Relaxed surfaces of SnTiO4 (P2/c)

Miller indices refer to the conventional cell with roughly a = 4.6 Å, b = 5.6 Å, c = 5.1 Å, beta = 90.8°. A slab's termination, or an adsorbate's site, needn't be the most stable one. Unless it was free, the lattice is the bulk crystal's, which may come from another functional.

A (11-1) slab (32 O, 8 Sn and 8 Ti atoms), relaxed in r2SCAN:
48
Lattice="6.8129 0 0 -3.1056 6.6016 0 0 0 25.8607" pbc="T T F"
O 4.817 3.306 7.407
O 0.66 3.125 7.607
O 2.87 1.263 7.712
O 5.781 0.768 8.222
Sn 0.982 1.279 8.296
Ti -0.617 4.197 8.309
O -2.062 5.78 8.294
Ti 4.245 2.038 8.55
Sn 2.846 5.381 8.861
O 0.83 5.409 9.116
O 2.984 3.453 9.422
O -1.101 3.223 9.75
O 1.119 1.492 10.296
O 3.813 1.354 10.495
O 2.942 6.056 10.775
Ti 2.542 2.684 11.157
Sn 0.914 6.07 11.175
O -1.085 5.617 11.341
O 1.101 3.981 11.502
Sn -0.885 3.532 11.731
Ti 0.67 0.316 11.764
O 3.904 3.579 12.149
O -0.728 1.639 12.402
O 1.996 1.495 12.652
O 1.11 6.303 13.209
O 3.834 6.158 13.459
O -0.799 4.219 13.712
Ti 5.541 0.88 14.097
Sn 3.991 4.266 14.13
O 2.005 3.817 14.358
O 4.19 2.18 14.52
Sn 2.192 1.728 14.686
Ti 0.564 5.113 14.704
O 0.164 1.741 15.086
O -0.707 6.443 15.366
O 1.987 6.305 15.564
O 4.207 4.574 16.111
O 0.122 4.344 16.439
O 2.276 2.388 16.745
Sn 0.26 2.416 17
Ti -1.14 5.759 17.311
O 0.43 0.427 17.638
O 5.168 2.017 17.567
Ti 3.722 3.601 17.552
Sn 2.124 6.519 17.564
O 0.236 6.534 18.149
O 2.446 4.672 18.254
O -1.712 4.492 18.454

A (110) slab (24 O, 6 Sn and 6 Ti atoms), relaxed in r2SCAN:
36
Lattice="5.0636 0 0 0.0756 7.2953 0 0 0 24.3994" pbc="T T F"
O 2.215 0.151 7.38
O 0.316 3.774 7.519
O 4.653 1.157 8.141
O 2.97 4.681 8.104
Sn 3.807 6.54 8.172
Ti 3.988 2.943 8.303
O 0.507 6.024 8.942
O 2.192 2.493 9.003
Ti 1.341 4.245 9.01
Sn 1.302 0.674 9.14
O 4.739 3.386 9.893
O 3.034 7.066 9.989
O 2.102 4.499 10.875
O 0.346 0.832 10.98
Ti 3.775 0.016 11.697
Sn 3.764 3.616 11.69
O 2.861 1.813 11.77
O 4.613 5.556 11.779
O 0.45 3.131 12.621
O 2.203 6.874 12.63
Ti 1.213 1.375 12.702
Sn 1.3 5.07 12.71
O 4.642 0.559 13.419
O 2.962 4.187 13.524
O 2.03 1.621 14.411
O 0.325 5.3 14.506
Sn 3.686 0.717 15.259
Ti 3.722 4.442 15.389
O 2.871 6.193 15.397
O 4.557 2.663 15.457
Ti 1.075 5.744 16.097
Sn 1.257 2.146 16.227
O 0.335 0.234 16.258
O 2.094 4.006 16.295
O 4.748 4.913 16.88
O 2.773 1.24 17.019

A (010) slab (16 O, 4 Sn and 4 Ti atoms), relaxed in r2SCAN:
24
Lattice="4.6412 0 0 -0.0824 5.0629 0 0 0 24.6238" pbc="T T F"
O 1.142 2.772 7.315
O 3.375 4.823 7.315
Sn -0.021 1.266 7.907
Ti 2.259 3.797 8.424
O 1.284 0.266 8.955
O 3.316 2.265 8.955
O 1.23 2.842 10.075
O 3.288 4.752 10.075
Ti 2.3 1.266 10.477
Sn -0.062 3.797 11.297
O 1.089 0.465 11.676
O 3.511 2.067 11.676
O 1.048 2.996 12.948
O 3.47 4.598 12.948
Sn -0.021 1.266 13.326
Ti 2.259 3.797 14.147
O 1.271 0.311 14.549
O 3.329 2.22 14.549
O 1.243 2.798 15.669
O 3.275 4.796 15.669
Ti 2.3 1.266 16.2
Sn -0.062 3.797 16.717
O 1.184 0.24 17.308
O 3.416 2.291 17.308

A (021) slab (40 O, 10 Sn and 10 Ti atoms), relaxed in r2SCAN:
60
Lattice="4.6412 0 0 -0.1649 11.5853 0 0 0 26.2878" pbc="T T F"
O 3.9 9.257 7.137
O 3.24 0.723 7.39
O 3.039 3.514 7.387
O 3.479 6.354 7.392
Sn 4.331 10.918 8.07
Ti 2.46 5.065 8.162
Ti 2.442 2.053 8.355
Sn 4.468 7.778 8.383
O 1.161 3.614 8.874
O 1.014 0.714 8.983
O 1.207 6.437 9.02
O 1.026 9.425 9.031
O 3.288 5.157 9.83
O 3.499 2.143 9.876
O 3.365 10.83 9.87
O 3.235 8.004 9.982
Sn 0.006 3.771 10.462
Ti 2.126 9.534 10.517
Ti 2.186 6.518 10.828
Sn -0.008 0.645 10.888
O 1.147 8.01 11.402
O 1.075 2.271 11.477
O 1.024 5.184 11.54
O 1.102 10.816 11.559
O 3.505 3.68 12.259
O 3.429 6.552 12.31
O 3.162 9.602 12.315
O 3.315 0.822 12.431
Sn 4.475 8.203 12.946
Ti 2.275 2.388 12.974
Sn 4.56 5.072 13.342
Ti 2.119 10.887 13.314
O 1.244 0.868 13.857
O 1.232 3.673 13.973
O 0.965 6.723 13.978
O 0.889 9.595 14.029
O 3.292 2.46 14.729
O 3.37 8.091 14.748
O 3.319 11.004 14.811
O 3.247 5.265 14.886
Sn 4.567 1.045 15.4
Ti 2.207 6.757 15.46
Ti 2.268 3.742 15.771
Sn 4.388 9.504 15.826
O 1.159 5.271 16.306
O 1.029 2.445 16.418
O 0.895 11.132 16.412
O 1.106 8.119 16.458
O 3.545 0.976 17.305
O 3.368 3.85 17.257
O 3.187 6.838 17.268
O 3.233 9.662 17.413
Sn -0.074 5.497 17.904
Ti 1.952 11.223 17.933
Ti 1.934 8.21 18.126
Sn 0.063 2.357 18.218
O 1.319 0.967 18.898
O 0.915 6.922 18.895
O 1.355 9.761 18.9
O 0.494 4.018 19.151
